Relaxed crystal structures

Li2Pd2H (P4/mmm), relaxed in r2SCAN:
{"group": "P4/mmm", "cell": {"a": 3.913, "c": 3.753}, "sites": [["Li", "1a", 0, 0, 0], ["Li", "1c", 0.5, 0.5, 0], ["Pd", "2e", 0, 0.5, 0.5], ["H", "1b", 0, 0, 0.5]]}

CaPd2Bi2 (P4/nmm), relaxed in r2SCAN:
{"group": "P4/nmm", "origin": 2, "cell": {"a": 4.762, "c": 10.971}, "sites": [["Ca", "2c", 0.25, 0.25, 0.2258], ["Pd", "2a", 0.75, 0.25, 0], ["Pd", "2c", 0.25, 0.25, 0.6321], ["Bi", "2b", 0.75, 0.25, 0.5], ["Bi", "2c", 0.25, 0.25, 0.8736]]}

Pd2PtH2 (Immm), relaxed in r2SCAN:
{"group": "Immm", "cell": {"a": 4.369, "b": 2.833, "c": 8.554}, "sites": [["Pt", "2a", 0, 0, 0], ["Pd", "4i", 0, 0, 0.3244], ["H", "4f", 0.2624, 0.5, 0]]}

Pd2PtH2 (Imm2), relaxed in r2SCAN:
{"group": "Imm2", "cell": {"a": 2.84, "b": 8.869, "c": 4.171}, "sites": [["Pd", "4d", 0, 0.3397, 0], ["Pt", "2a", 0, 0, 0.0316], ["H", "4d", 0, 0.16, 0.7892]]}

Pd2PtH2 (Cc), relaxed in r2SCAN:
{"group": "Cc", "cell": {"a": 5.063, "b": 8.854, "c": 4.954, "beta": 108.79}, "sites": [["Pd", "4a", 0.3591, 0.9164, 0.1245], ["Pd", "4a", 0.375, 0.2569, 0.125], ["Pt", "4a", 0.3825, 0.5737, 0.1414], ["H", "4a", -0.0094, 0.2384, 0.0188], ["H", "4a", 0.0197, 0.5847, 0.0182]]}

Pd2PtH2 (Cmc21), relaxed in r2SCAN:
{"group": "Cmc2_1", "cell": {"a": 8.693, "b": 5.004, "c": 4.854}, "sites": [["Pd", "8b", 0.3389, 0.33, 0.38], ["Pt", "4a", 0, 0.3524, 0.3598], ["H", "8b", 0.3452, 0.3177, 0.0045]]}

Pd2PtH2 (P-3m1), relaxed in r2SCAN:
{"group": "P-3m1", "cell": {"a": 2.843, "c": 7.481}, "sites": [["Pt", "1a", 0, 0, 0], ["Pd", "2d", "1/3", "2/3", 0.3469], ["H", "2c", 0, 0, 0.2359]]}

Pd2PtH2 (C2221), relaxed in PBEsol:
{"group": "C222_1", "cell": {"a": 4.137, "b": 12.365, "c": 4.018}, "sites": [["Pd", "8c", 0.2424, 0.1634, 0.4903], ["Pt", "4a", 0.2279, 0, 0], ["H", "4b", 0, 0.4224, 0.25], ["H", "4b", 0, 0.7509, 0.25]]}

Pd2PtH2 (I-4m2), relaxed in PBEsol:
{"group": "I-4m2", "cell": {"a": 2.886, "c": 12.407}, "sites": [["Pt", "2a", 0, 0, 0], ["Pd", "4e", 0, 0, 0.3254], ["H", "4f", 0, 0.5, 0.0877]]}

Pd2PtH2 (Pbam), relaxed in PBEsol:
{"group": "Pbam", "cell": {"a": 3.907, "b": 12.322, "c": 4.261}, "sites": [["Pd", "2a", 0, 0, 0], ["Pd", "2d", 0, 0.5, 0.5], ["Pd", "4g", 0.0179, 0.3283, 0], ["Pt", "4h", 0.0157, 0.8261, 0.5], ["H", "8i", 0.2403, 0.0929, 0.2536]]}

Pd2AuH2 (Imm2), relaxed in r2SCAN:
{"group": "Imm2", "cell": {"a": 3.009, "b": 8.919, "c": 4.091}, "sites": [["Pd", "4d", 0, 0.3388, 0], ["Au", "2a", 0, 0, 0.0269], ["H", "4d", 0, 0.1783, 0.7338]]}

Pd2HgH2 (I4/mmm), relaxed in r2SCAN:
{"group": "I4/mmm", "cell": {"a": 3.27, "c": 10.614}, "sites": [["Hg", "2a", 0, 0, 0], ["Pd", "4e", 0, 0, 0.3396], ["H", "4d", 0, 0.5, 0.25]]}

Pd2PtH2 (I4/mmm), relaxed in r2SCAN:
{"group": "I4/mmm", "cell": {"a": 2.909, "c": 12.174}, "sites": [["Pt", "2a", 0, 0, 0], ["Pd", "4e", 0, 0, 0.3423], ["H", "4d", 0, 0.5, 0.25]]}

Pd2PtH2 (R3m), relaxed in PBEsol:
{"group": "R3m", "cell": {"a": 2.809, "c": 22}, "sites": [["Pd", "3a", 0, 0, 0], ["Pd", "3a", 0, 0, 0.4433], ["Pt", "3a", 0, 0, 0.2138], ["H", "3a", 0, 0, 0.2918], ["H", "3a", 0, 0, 0.7308]]}

Pd2Tl2Pb (P-3m1), relaxed in r2SCAN:
{"group": "P-3m1", "cell": {"a": 4.799, "c": 5.67}, "sites": [["Pb", "1a", 0, 0, 0], ["Pd", "2d", "1/3", "2/3", 0.1366], ["Tl", "2d", "1/3", "2/3", 0.6347]]}

Pd2HgH2 (I4/mmm), relaxed in PBEsol:
{"group": "I4/mmm", "cell": {"a": 3.276, "c": 10.25}, "sites": [["Hg", "2a", 0, 0, 0], ["Pd", "4e", 0, 0, 0.3408], ["H", "4d", 0, 0.5, 0.25]]}
